Relaxed surfaces of TlRbSr2TiNb2O10 (Cc)

Miller indices refer to the conventional cell with roughly a = 5.6 Å, b = 31.2 Å, c = 5.6 Å, beta = 90.7°. A slab's termination, or an adsorbate's site, needn't be the most stable one. Unless it was free, the lattice is the bulk crystal's, which may come from another functional.

A (010) slab (4 Nb, 20 O, 2 Rb, 4 Sr, 2 Ti and 2 Tl atoms), relaxed in r2SCAN:
34
Lattice="5.6112 0 0 -0.0703 5.6141 0 0 0 28.7787" pbc="T T F"
Rb 4.008 5.478 7.931
Tl 1.281 2.751 8.006
O 4.461 2.642 8.527
O 1.154 5.244 8.527
Nb 4.153 2.645 10.348
O 2.976 0.969 10.362
O 2.605 3.767 10.407
Nb 1.306 5.454 10.354
O 0.137 1.269 10.647
O 5.446 4.069 10.746
O 4.007 2.478 12.46
Sr 1.367 2.67 12.498
O 1.553 5.349 12.455
Sr 4.124 5.474 12.501
O -0.048 3.953 14.241
O 0.023 1.139 14.283
Ti 4.164 2.683 14.389
Ti 1.323 5.49 14.39
O 2.793 1.146 14.537
O 2.794 3.946 14.495
O 4.394 2.542 16.323
Sr 1.353 2.667 16.278
O 1.167 5.285 16.319
Sr 4.137 5.477 16.281
O 2.675 1.262 18.033
O 2.907 4.076 18.132
O 5.446 0.96 18.372
Nb 4.147 2.647 18.425
O 0.135 3.776 18.417
Nb 1.312 5.452 18.43
O 3.995 2.437 20.251
O 1.621 5.449 20.252
Rb 1.238 2.671 20.848
Tl 4.052 5.558 20.773
